Relaxed structures: Fm-3m KI(100) on P63/mmc K3As(0001)

6 cells of KI(100) on 5 of K3As(0001), with [01-1] along [1-100]; the film is strained by +0.5% and −3.3% in the plane and +0.4% along its normal. The learned potential PET-MAD placed the film on the substrate, for up to three pairs of terminations. DFT then relaxed up to 6 Å on each side of the interface, with the rest of the substrate held and the rest of the film rigid, and the same atoms of each slab alone.

The interface (25 As, 36 I and 111 K atoms), relaxed in r2SCAN+rVV10:
172
Lattice="0 9.9675 0 -14.3869 -4.9838 0 0 0 57.6" pbc="T T F"
K -14.38 -1.656 6.585
K -8.626 -1.656 6.585
K -11.503 3.327 6.585
K -5.748 3.327 6.585
K -2.871 8.311 6.585
K -14.381 -4.983 8.343
As -11.516 -3.329 8.338
K -11.503 0.001 8.343
K -5.749 0.001 8.343
As -8.638 1.655 8.338
As -2.884 1.655 8.338
K -8.626 4.985 8.343
K -2.871 4.985 8.343
As -5.761 6.639 8.338
As -0.006 6.639 8.338
K -8.633 -1.662 10.083
K -11.511 3.322 10.083
K -5.756 3.322 10.083
K -0.001 3.322 10.083
K -2.879 8.306 10.083
K -11.509 -3.322 11.767
K -8.632 1.661 11.767
K -2.877 1.661 11.767
K -5.755 6.645 11.767
K 0 6.645 11.767
As -8.632 -1.661 13.476
K -11.509 0 13.476
K -5.755 0 13.476
K 0 0 13.476
As -11.509 3.323 13.476
As -5.755 3.323 13.476
As 0 3.322 13.476
K -8.632 4.984 13.476
K -2.877 4.984 13.476
As -2.877 8.306 13.476
K -11.509 -3.322 15.185
K -8.632 1.661 15.185
K -2.877 1.661 15.185
K -5.755 6.645 15.185
K 0 6.645 15.185
K -8.632 -1.661 16.852
K -11.509 3.323 16.852
K -5.755 3.323 16.852
K 0 3.322 16.852
K -2.877 8.306 16.852
As -11.509 -3.322 18.561
K -11.509 0 18.561
K -5.755 0 18.561
K 0 0 18.561
As -8.632 1.661 18.561
As -2.877 1.661 18.561
K -8.632 4.984 18.561
K -2.877 4.984 18.561
As -5.755 6.645 18.561
As 0 6.645 18.561
K -8.632 -1.661 20.27
K -11.509 3.323 20.27
K -5.755 3.323 20.27
K 0 3.322 20.27
K -2.877 8.306 20.27
K -11.509 -3.322 21.937
K -8.632 1.661 21.937
K -2.877 1.661 21.937
K -5.755 6.645 21.937
K 0 6.645 21.937
As -8.632 -1.661 23.646
K -11.509 0 23.646
K -5.755 0 23.646
K 0 0 23.646
As -11.509 3.323 23.646
As -5.755 3.323 23.646
As 0 3.322 23.646
K -8.632 4.984 23.646
K -2.877 4.984 23.646
As -2.877 8.306 23.646
K -11.509 -3.322 25.355
K -8.632 1.661 25.355
K -2.877 1.661 25.355
K -5.755 6.645 25.355
K 0 6.645 25.355
K -14.316 -1.417 27.027
K -8.665 -1.407 27.033
K -11.509 2.876 27.028
K -5.524 3.199 27.049
K -3.138 8.232 27.046
K -14.305 -4.952 28.022
K -8.708 5.023 27.998
As -11.509 -3.239 28.626
As -2.815 1.656 28.698
As -5.826 6.652 28.682
As -14.313 1.713 28.873
As -8.684 1.728 28.876
K -2.883 5.006 29.244
K -5.749 0.01 29.331
K -11.5 -0.015 29.428
K -11.486 3.846 30.226
K -8.611 -1.977 30.349
K -0.052 3.023 30.337
K -6.315 3.762 30.292
K -2.287 8.713 30.301
K -8.989 1.569 32.623
K -13.901 1.565 32.663
I -11.429 -0.976 33.088
I -6.692 -0.952 33.258
K -4.154 1.529 33.325
I -1.793 4.028 33.308
K -4.328 6.505 33.373
I -11.431 3.91 33.605
I -6.652 3.976 33.63
I -1.833 8.971 33.625
K -13.757 -3.535 33.666
K -9.095 6.428 33.685
K -11.432 -0.895 36.855
K -6.639 -0.931 36.898
I -13.849 1.513 36.865
I -9.018 1.514 36.873
I -4.2 1.522 36.889
K -1.838 4.045 36.914
I -4.278 6.507 36.903
I -13.801 -3.447 37.02
K -11.432 3.943 37.04
I -9.058 6.522 37.027
K -1.83 8.968 37.047
K -6.645 3.979 37.05
K -13.829 -3.46 40.468
I -11.431 -0.969 40.468
I -6.636 -0.969 40.468
K -13.829 1.523 40.468
K -9.033 1.523 40.468
K -4.238 1.523 40.468
I -11.431 4.015 40.468
I -6.636 4.015 40.468
I -1.84 4.015 40.468
K -9.033 6.507 40.468
K -4.238 6.507 40.468
I -1.84 8.999 40.468
I -13.829 -3.46 43.99
K -11.431 -0.969 43.99
K -6.636 -0.969 43.99
I -13.829 1.523 43.99
I -9.033 1.523 43.99
I -4.238 1.523 43.99
K -11.431 4.015 43.99
K -6.636 4.015 43.99
K -1.84 4.015 43.99
I -9.033 6.507 43.99
I -4.238 6.507 43.99
K -1.84 8.999 43.99
K -13.82 -3.452 47.51
I -11.424 -0.959 47.482
I -6.628 -0.959 47.482
K -13.82 1.532 47.51
K -9.025 1.532 47.51
K -4.229 1.532 47.51
I -11.424 4.025 47.482
I -6.628 4.025 47.482
I -1.833 4.025 47.482
K -9.025 6.516 47.51
K -4.229 6.516 47.51
I -1.833 9.009 47.482
I -13.826 -3.45 51.026
K -11.426 -0.96 50.965
K -6.63 -0.96 50.965
I -13.826 1.534 51.026
I -9.03 1.534 51.026
I -4.235 1.534 51.026
K -11.426 4.024 50.965
K -6.63 4.024 50.965
K -1.835 4.024 50.965
I -9.03 6.518 51.026
I -4.235 6.518 51.026
K -1.835 9.008 50.965

The strained slab of Fm-3m KI(100) alone (36 I and 36 K atoms), relaxed in r2SCAN+rVV10:
72
Lattice="0 9.9675 0 -14.3869 -4.9838 0 0 0 30.72" pbc="T T F"
K -13.816 -3.473 6.627
I -11.42 -0.979 6.564
I -6.625 -0.979 6.564
K -13.816 1.511 6.627
K -9.02 1.511 6.627
K -4.225 1.511 6.627
I -11.42 4.005 6.564
I -6.625 4.005 6.564
I -1.829 4.005 6.564
K -9.02 6.495 6.627
K -4.225 6.495 6.627
I -1.829 8.989 6.564
I -13.819 -3.476 10.107
K -11.42 -0.985 10.08
K -6.625 -0.985 10.08
I -13.819 1.508 10.107
I -9.024 1.508 10.107
I -4.228 1.508 10.107
K -11.42 3.999 10.08
K -6.625 3.999 10.08
K -1.829 3.999 10.08
I -9.024 6.492 10.107
I -4.228 6.492 10.107
K -1.829 8.982 10.08
K -13.821 -3.483 13.598
I -11.423 -0.991 13.598
I -6.628 -0.991 13.598
K -13.821 1.501 13.598
K -9.025 1.501 13.598
K -4.23 1.501 13.598
I -11.423 3.993 13.598
I -6.628 3.993 13.598
I -1.832 3.993 13.598
K -9.025 6.485 13.598
K -4.23 6.485 13.598
I -1.832 8.977 13.598
I -13.821 -3.483 17.12
K -11.423 -0.991 17.12
K -6.628 -0.991 17.12
I -13.821 1.501 17.12
I -9.025 1.501 17.12
I -4.23 1.501 17.12
K -11.423 3.993 17.12
K -6.628 3.993 17.12
K -1.832 3.993 17.12
I -9.025 6.485 17.12
I -4.23 6.485 17.12
K -1.832 8.977 17.12
K -13.813 -3.474 20.64
I -11.416 -0.981 20.613
I -6.62 -0.981 20.613
K -13.813 1.51 20.64
K -9.017 1.51 20.64
K -4.221 1.51 20.64
I -11.416 4.003 20.613
I -6.62 4.003 20.613
I -1.825 4.003 20.613
K -9.017 6.494 20.64
K -4.221 6.494 20.64
I -1.825 8.987 20.613
K -11.418 -0.982 24.095
K -6.623 -0.982 24.095
K -11.418 4.002 24.095
K -6.623 4.002 24.095
K -1.827 4.002 24.095
K -1.827 8.986 24.095
I -13.818 -3.472 24.156
I -13.818 1.512 24.156
I -9.023 1.512 24.156
I -4.227 1.512 24.156
I -9.023 6.496 24.156
I -4.227 6.496 24.156
